Relaxed crystal structures

Mn3Co2 (I4/mmm), relaxed in r2SCAN:
{"group": "I4/mmm", "cell": {"a": 2.925, "c": 14.162}, "sites": [["Mn", "2a", 0, 0, 0], ["Co", "4e", 0, 0, 0.4006], ["Mn", "4e", 0, 0, 0.1961]]}

Mn4Co (I4/mmm), relaxed in r2SCAN:
{"group": "I4/mmm", "cell": {"a": 2.997, "c": 15.018}, "sites": [["Co", "2a", 0, 0, 0], ["Mn", "4e", 0, 0, 0.4092], ["Mn", "4e", 0, 0, 0.1949]]}
